Relaxed structures from a DFT study of Sb on Al's site at the intrinsic stacking fault on (111) in AlAs (F-43m)

They can include metastable forms and reference structures, such as a clean host or a free molecule. Learned potentials proposed many of the starting structures, and made any amorphous part.

A guest at one site (Al95As96Sb), relaxed in r2SCAN:
192
Lattice="12.0466 -6.9551 0 0 13.9102 0 0 0 26.2534" pbc="T T T"
Al 4.055 -0.023 0.054
Al 2.01 3.52 0.054
Al 12.012 6.932 0.054
As 10.043 -3.48 2.446
As 6.024 3.476 2.446
As 2.01 10.433 2.446
As 6.03 -3.479 2.451
As 4.045 -0.017 2.5
As 8.036 -0.005 2.451
As 2.01 3.507 2.5
As 10.037 3.476 2.451
As 12.022 6.939 2.5
As 0.004 6.958 2.451
As 4.016 6.958 2.451
As 8.031 6.95 2.451
Al 6.047 -1.172 3.3
Al 10.045 -1.161 3.266
Al 0.001 2.318 3.276
Al 4.02 2.318 3.276
Al 8.031 2.314 3.266
Al 2.01 5.819 3.3
Al 6.022 5.794 3.266
Al 10.021 5.783 3.3
Al 0.001 9.276 3.266
Al 4.02 9.276 3.266
Al 8.036 9.269 3.266
Al 2.01 12.748 3.276
As 8.035 -4.639 5.725
As 10.043 -1.161 5.725
As 0.001 2.318 5.733
As 4.02 2.318 5.733
As 8.032 2.316 5.725
As 6.024 5.794 5.725
As 0.002 9.275 5.725
As 4.018 9.275 5.725
As 2.01 12.748 5.733
As 6.037 -1.167 5.75
As 2.01 5.807 5.751
As 10.03 5.788 5.751
Al 10.04 -5.798 6.548
Al 4.019 -2.32 6.548
Al 2.01 1.158 6.545
Al 6.027 1.157 6.548
Al 10.041 1.158 6.539
Al 0.002 4.637 6.548
Al 4.018 4.637 6.548
Al 6.026 8.113 6.539
Al 0.001 11.59 6.548
Al 8.043 -2.325 6.554
Al 8.024 4.63 6.554
Al 2.01 8.124 6.554
As 10.041 -5.796 9.004
As 4.017 -2.32 9.004
As 8.038 -2.322 9.008
As 2.01 1.158 9.001
As 6.026 1.159 9.004
As 10.041 1.158 8.996
As 0.002 4.635 9.004
As 4.019 4.635 9.004
As 8.029 4.633 9.008
As 2.01 8.118 9.008
As 6.026 8.113 8.996
As 0.003 11.59 9.004
Al 10.044 -3.48 9.831
Al 0.003 -0.001 9.825
Al 4.018 -0.001 9.824
Al 8.035 0 9.822
Al 2.01 3.476 9.825
Al 6.024 3.475 9.831
Al 10.041 3.475 9.822
Al 0.001 6.955 9.822
Al 4.02 6.955 9.822
Al 8.032 6.955 9.822
Al 2.01 10.434 9.831
Al 6.026 10.43 9.822
As 10.041 -3.478 12.293
As 0.003 -0.001 12.289
As 4.017 -0.001 12.289
As 8.035 0.002 12.285
As 2.01 3.476 12.289
As 6.026 3.477 12.293
As 10.043 3.474 12.285
As -0.001 6.953 12.285
As 4.021 6.953 12.285
As 8.032 6.957 12.285
As 2.01 10.431 12.294
As 6.024 10.429 12.285
Al 4.019 -2.32 13.11
Al 8.028 -2.317 13.103
Al 2.01 1.158 13.113
Al 6.026 1.157 13.11
Al 10.041 1.158 13.114
Al 0.003 4.636 13.11
Al 4.017 4.636 13.11
Al 8.039 4.639 13.103
Al 2.01 8.106 13.103
Al 6.026 8.113 13.114
Al 10.041 8.112 13.11
Al 0.001 11.591 13.11
As 10.041 -5.795 15.574
As 8.019 -2.311 15.564
As 2.01 1.158 15.579
As 6.026 1.16 15.574
As 10.041 1.158 15.58
As 0.001 4.635 15.574
As 4.02 4.635 15.574
As 8.049 4.644 15.564
As 2.01 8.096 15.564
As 6.026 8.113 15.58
As 0.004 11.589 15.574
As 4.017 11.589 15.574
Al 6.022 -3.478 16.395
Al 10.025 -3.469 16.367
Al 4.02 -0.002 16.391
Al 8.031 0.002 16.395
Al 2.01 3.479 16.391
Al 6.043 3.486 16.367
Al 10.045 3.477 16.395
Al 0.001 6.95 16.395
Al 4.019 6.95 16.395
Al 8.036 6.957 16.395
Al 2.01 10.412 16.366
Al 0.001 13.908 16.391
As 10.014 -3.463 18.815
As 6.054 3.492 18.815
As 2.01 10.399 18.814
As 4.019 -0.002 18.85
As 8.03 0.003 18.855
As 2.01 3.478 18.85
As 10.047 3.477 18.855
As 0.001 6.949 18.855
As 4.02 6.949 18.855
As 8.037 6.958 18.855
As 6.021 10.433 18.855
As 0.001 13.908 18.85
Al 12.018 -4.62 19.611
Al 4.05 2.335 19.61
Al 2.01 12.713 19.61
Al 8.029 -4.635 19.673
Al 6.026 -1.161 19.675
Al 10.036 -1.158 19.673
Al 8.038 2.32 19.673
Al 2.01 5.795 19.675
Al 6.031 5.797 19.673
Al 10.041 5.794 19.675
Al 0.003 9.267 19.673
Al 4.018 9.267 19.673
As 11.823 -4.507 22.032
As 4.245 2.448 22.031
As 2.01 12.487 22.031
As 6.022 -1.158 22.137
As 10.015 -1.138 22.134
As 8.067 2.329 22.134
As 12.043 2.282 22.135
As 2.011 5.79 22.137
As 6.053 5.817 22.135
As 10.046 5.797 22.137
As 4.025 9.237 22.134
As 8.001 9.284 22.135
Al 8.029 -2.316 22.961
Al 12.021 -2.267 22.961
Sb 2.011 1.157 22.98
Al 6.086 1.157 22.961
Al 10.041 1.157 22.964
Al 8.039 4.638 22.961
Al 12.018 4.584 22.96
Al 4.047 4.688 22.961
Al 2.011 8.107 22.961
Al 6.026 8.113 22.964
Al 9.982 8.112 22.961
Al 4.049 11.539 22.96
As 10.042 -5.798 25.421
As 4.018 -2.318 25.421
As 8.033 -2.319 25.421
As 6.025 1.157 25.421
As 10.041 1.158 25.425
As 0.004 4.636 25.421
As 4.017 4.635 25.421
As 8.034 4.636 25.421
As 2.01 8.112 25.421
As 6.026 8.113 25.426
As 0.002 11.592 25.421
As 2.01 1.158 25.753
Al 6.026 -3.479 26.245
Al 10.04 -3.478 26.241
Al 8.035 -0.001 26.245
Al 6.027 3.477 26.241
Al 10.041 3.476 26.245
Al 0.002 6.955 26.245
Al 4.018 6.955 26.245
Al 8.033 6.954 26.245
Al 2.01 10.43 26.241

A guest at one site (Al95As96Sb), relaxed in r2SCAN:
192
Lattice="12.0466 -6.9551 0 0 13.9102 0 0 0 26.2534" pbc="T T T"
Al 6.027 -3.479 0.01
Al 8.031 0.001 0.004
Al 6.02 3.476 0.01
Al 0 6.96 0.01
Al 4.015 6.956 0.004
Al 10.028 -3.391 0.055
Al 4.096 -0.033 0.055
Al 9.97 3.425 0.055
Al 2.019 3.564 0.055
Al 7.951 6.922 0.055
Al 2.077 10.381 0.055
As 0 0.001 2.231
As 6.022 -3.476 2.463
As 10.054 -3.48 2.491
As 4.005 -0.011 2.491
As 8.031 0.001 2.462
As 1.992 3.475 2.491
As 6.024 3.479 2.463
As 10.034 3.493 2.491
As 8.041 6.944 2.491
As 0 6.955 2.463
As 4.015 6.956 2.462
As 2.012 10.448 2.491
Al 1.914 -1.104 3.248
Al 0 2.211 3.248
Al 10.133 5.851 3.248
Al 8.031 -4.636 3.275
Al 6.022 -1.159 3.289
Al 10.04 -1.159 3.289
Al 4.015 2.319 3.275
Al 8.031 2.32 3.289
Al 2.007 5.796 3.289
Al 6.024 5.796 3.289
Al 0 9.274 3.275
Al 4.015 9.275 3.289
As 8.035 -4.638 5.735
As 2.004 -1.156 5.718
As 6.026 -1.161 5.743
As 10.039 -1.155 5.743
As 0 2.315 5.718
As 4.011 2.317 5.735
As 8.028 2.318 5.743
As 2.007 5.8 5.743
As 6.021 5.794 5.743
As 10.042 5.799 5.718
As 0 9.279 5.735
As 4.018 9.273 5.743
Al 10.048 -5.801 6.548
Al 4.006 -2.312 6.545
Al 1.998 1.154 6.547
Al 0 4.627 6.545
Al 8.04 4.643 6.545
Al 0 11.603 6.548
Al 8.033 -2.321 6.555
Al 6.019 1.16 6.555
Al 10.041 1.164 6.555
Al 4.013 4.634 6.555
Al 2.005 8.119 6.555
Al 6.027 8.115 6.555
As 10.039 -5.796 9.007
As 4.014 -2.317 9.006
As 8.032 -2.319 9.012
As 2.007 1.159 9.007
As 6.022 1.16 9.012
As 10.039 1.161 9.012
As 0 4.636 9.006
As 4.015 4.636 9.012
As 8.033 4.638 9.006
As 2.007 8.116 9.012
As 6.025 8.115 9.012
As 0 11.593 9.007
Al 6.022 -3.476 9.831
Al 10.04 -3.479 9.832
Al 0 0.001 9.831
Al 4.013 0.001 9.832
Al 8.031 0.001 9.831
Al 2.007 3.476 9.832
Al 6.025 3.479 9.831
Al 10.04 3.48 9.832
Al 0 6.954 9.831
Al 4.016 6.956 9.831
Al 8.034 6.956 9.832
Al 2.006 10.436 9.832
As 6.022 -3.476 12.298
As 10.038 -3.478 12.298
As 0 0.001 12.299
As 4.015 0.002 12.298
As 8.031 0.001 12.298
As 2.008 3.477 12.298
As 6.024 3.479 12.298
As 10.04 3.478 12.298
As 0 6.955 12.298
As 4.015 6.956 12.298
As 8.032 6.957 12.298
As 2.006 10.433 12.298
Al 10.04 -5.796 13.123
Al 4.013 -2.317 13.117
Al 8.031 -2.318 13.12
Al 2.006 1.159 13.123
Al 6.023 1.16 13.12
Al 10.038 1.16 13.12
Al 0 4.635 13.117
Al 4.015 4.638 13.12
Al 8.033 4.638 13.117
Al 2.008 8.115 13.12
Al 6.023 8.115 13.12
Al 0 11.594 13.123
As 10.04 -5.796 15.59
As 4.012 -2.316 15.582
As 8.031 -2.317 15.587
As 2.006 1.159 15.59
As 6.024 1.16 15.587
As 10.039 1.159 15.587
As 0 4.633 15.582
As 4.016 4.638 15.587
As 8.035 4.64 15.582
As 2.008 8.114 15.588
As 6.023 8.115 15.587
As 0 11.594 15.59
Al 6.018 -3.474 16.395
Al 10.039 -3.477 16.402
Al 0 0.001 16.413
Al 4.015 0.001 16.402
Al 8.031 0.001 16.405
Al 2.008 3.478 16.402
Al 6.029 3.481 16.395
Al 10.039 3.478 16.402
Al 0 6.949 16.395
Al 4.016 6.956 16.405
Al 8.031 6.956 16.402
Al 2.008 10.434 16.402
As 6.01 -3.469 18.851
As 10.037 -3.478 18.862
As 0 0.001 18.875
As 4.016 0.003 18.862
As 8.031 0.001 18.866
As 2.01 3.477 18.861
As 6.036 3.486 18.851
As 10.04 3.477 18.862
As 0 6.941 18.851
As 4.016 6.956 18.866
As 8.031 6.958 18.862
As 2.006 10.432 18.862
Al 8.016 -4.627 19.656
Al 2.012 -1.161 19.684
Al 6.022 -1.156 19.682
Al 10.038 -1.161 19.682
Al 0 2.324 19.684
Al 4.031 2.328 19.656
Al 8.034 2.319 19.682
Al 2.009 5.794 19.682
Al 6.025 5.799 19.682
Al 10.034 5.794 19.684
Al 0 9.256 19.656
Al 4.013 9.274 19.682
As 7.997 -4.617 22.105
As 2.017 -1.164 22.149
As 6.023 -1.154 22.144
As 10.036 -1.161 22.144
As 0 2.33 22.149
As 4.049 2.338 22.105
As 8.035 2.318 22.144
As 2.011 5.794 22.144
As 6.024 5.801 22.144
As 10.029 5.791 22.149
As 0 9.235 22.105
As 4.011 9.273 22.144
Al 9.998 -5.771 22.923
Al 2.049 1.184 22.924
Al 0 11.545 22.923
Al 4.022 -2.322 22.961
Al 8.027 -2.314 22.961
Al 6.028 1.162 22.961
Al 10.038 1.155 22.961
Al 0 4.645 22.961
Al 4.02 4.641 22.961
Al 8.024 4.634 22.961
Al 2.009 8.11 22.961
Al 6.018 8.117 22.961
Sb 0 0.001 25.09
As 9.795 -5.655 25.403
As 4.022 -2.321 25.426
As 8.015 -2.304 25.423
As 10.035 1.139 25.424
As 6.043 1.167 25.423
As 2.251 1.3 25.403
As 0 4.644 25.426
As 8.025 4.634 25.426
As 4.031 4.651 25.423
As 2.012 8.094 25.423
As 6.003 8.122 25.424
As 0 11.311 25.403

A guest at one site (Al95As96Sb), relaxed in r2SCAN:
192
Lattice="12.0466 -6.9551 0 0 13.9102 0 0 0 26.2534" pbc="T T T"
Sb 0 0 0.006
As 6.025 -3.478 2.446
As 10.042 -3.479 2.447
As 4.017 -0.002 2.447
As 2.009 3.477 2.447
As 6.027 3.477 2.446
As 10.041 3.478 2.447
As 0.002 6.953 2.446
As 8.034 6.954 2.446
As 2.01 10.433 2.447
As 8.033 -0.001 2.451
As 4.018 6.954 2.451
As 0.003 -0.001 2.78
Al 8.032 -4.637 3.267
Al 2.048 -1.182 3.333
Al 6.027 -1.16 3.27
Al 10.041 -1.159 3.27
Al 4.019 2.318 3.267
Al 8.033 2.317 3.27
Al 0.002 2.361 3.333
Al 2.011 5.796 3.27
Al 6.025 5.795 3.27
Al 10.004 5.774 3.333
Al 0.002 9.271 3.267
Al 4.019 9.272 3.27
As 8.035 -4.638 5.726
As 6.028 -1.163 5.73
As 10.043 -1.156 5.73
As 4.017 2.317 5.726
As 8.029 2.317 5.73
As 2.008 5.799 5.73
As 6.023 5.792 5.73
As 0.002 9.274 5.726
As 4.022 9.272 5.73
As 2.037 -1.175 5.779
As 0.002 2.349 5.779
As 10.014 5.78 5.779
Al 8.037 -2.319 6.545
Al 6.024 1.155 6.545
Al 10.039 1.162 6.545
Al 4.014 4.636 6.545
Al 2.012 8.117 6.545
Al 6.028 8.111 6.545
Al 10.039 -5.795 6.554
Al 4.039 -2.331 6.579
Al 2.012 1.16 6.554
Al 8.012 4.624 6.578
Al 0.002 4.66 6.578
Al 0.002 11.589 6.554
As 10.039 -5.796 9.01
As 4.029 -2.325 9.028
As 8.035 -2.319 9.003
As 2.012 1.16 9.01
As 6.024 1.157 9.003
As 10.041 1.16 9.003
As 0.002 4.649 9.028
As 4.016 4.636 9.003
As 8.022 4.63 9.028
As 2.01 8.115 9.003
As 6.027 8.112 9.003
As 0.002 11.589 9.01
Al 6.035 -3.484 9.839
Al 10.041 -3.476 9.832
Al 0.002 -0.001 9.829
Al 4.02 -0.001 9.832
Al 8.033 -0.001 9.827
Al 2.011 3.479 9.832
Al 6.016 3.472 9.839
Al 10.04 3.476 9.832
Al 0.002 6.965 9.839
Al 4.018 6.955 9.827
Al 8.032 6.954 9.832
Al 2.011 10.431 9.832
As 6.03 -3.481 12.301
As 10.04 -3.479 12.295
As 0.002 -0.001 12.294
As 4.018 0.001 12.295
As 8.033 -0.001 12.292
As 2.011 3.477 12.295
As 6.021 3.474 12.301
As 10.042 3.476 12.295
As 0.002 6.959 12.301
As 4.018 6.954 12.292
As 8.033 6.956 12.295
As 2.009 10.431 12.295
Al 10.041 -5.797 13.118
Al 4.017 -2.319 13.111
Al 8.035 -2.317 13.12
Al 2.009 1.158 13.118
Al 6.026 1.156 13.12
Al 10.038 1.159 13.12
Al 0.002 4.636 13.111
Al 4.016 4.638 13.12
Al 8.033 4.636 13.111
Al 2.012 8.114 13.12
Al 6.025 8.111 13.12
Al 0.002 11.592 13.118
As 10.041 -5.797 15.582
As 4.014 -2.317 15.573
As 8.033 -2.317 15.584
As 2.01 1.159 15.582
As 6.027 1.158 15.584
As 10.04 1.158 15.584
As 0.002 4.632 15.573
As 4.018 4.638 15.584
As 8.037 4.638 15.573
As 2.011 8.113 15.584
As 6.024 8.113 15.584
As 0.002 11.592 15.582
Al 6.019 -3.474 16.388
Al 10.042 -3.478 16.395
Al 0.002 -0.001 16.398
Al 4.018 -0.001 16.395
Al 8.033 0 16.402
Al 2.009 3.478 16.395
Al 6.032 3.481 16.388
Al 10.04 3.477 16.395
Al 0.002 6.947 16.388
Al 4.018 6.955 16.402
Al 8.033 6.954 16.395
Al 2.011 10.432 16.395
As 6.01 -3.47 18.841
As 6.04 3.485 18.842
As 0.002 6.938 18.842
As 10.039 -3.479 18.851
As 0.002 -0.001 18.856
As 4.018 0.001 18.851
As 8.033 -0.001 18.86
As 2.011 3.476 18.851
As 10.042 3.476 18.851
As 4.017 6.955 18.86
As 8.033 6.956 18.851
As 2.008 10.431 18.851
Al 8.016 -4.628 19.644
Al 4.034 2.327 19.645
Al 0.002 9.254 19.645
Al 2.012 -1.161 19.668
Al 6.022 -1.157 19.673
Al 10.04 -1.164 19.673
Al 0.002 2.32 19.668
Al 8.037 2.319 19.673
Al 2.011 5.792 19.673
Al 6.028 5.798 19.673
Al 10.039 5.794 19.668
Al 4.014 9.274 19.673
As 8.005 -4.621 22.092
As 2.011 -1.161 22.128
As 6.021 -1.156 22.134
As 10.039 -1.165 22.134
As 0.002 2.32 22.128
As 4.045 2.334 22.093
As 8.038 2.319 22.134
As 2.011 5.79 22.134
As 6.029 5.799 22.134
As 10.039 5.795 22.128
As 0.002 9.241 22.093
As 4.012 9.274 22.134
Al 10.009 -5.778 22.888
Al 2.041 1.176 22.889
Al 0.002 11.556 22.889
Al 4.018 -2.319 22.954
Al 8.028 -2.317 22.951
Al 6.029 1.162 22.951
Al 10.041 1.153 22.951
Al 0.002 4.637 22.954
Al 4.023 4.639 22.951
Al 8.033 4.636 22.954
Al 2.009 8.108 22.951
Al 6.021 8.117 22.951
As 9.812 -5.664 25.308
As 2.235 1.288 25.31
As 0.003 11.331 25.31
As 4.014 -2.317 25.416
As 8.006 -2.296 25.413
As 10.034 1.124 25.413
As 6.058 1.171 25.413
As 0.002 4.632 25.416
As 8.037 4.639 25.416
As 4.044 4.659 25.413
As 2.016 8.079 25.413
As 5.991 8.126 25.413
Al 6.02 -3.475 26.24
Al 10.012 -3.426 26.239
Al 4.077 -0.002 26.239
Al 8.032 0 26.243
Al 10.01 3.426 26.239
Al 2.038 3.529 26.239
Al 6.031 3.48 26.24
Al 0.002 6.949 26.24
Al 4.017 6.954 26.243
Al 7.973 6.954 26.239
Al 2.041 10.381 26.239
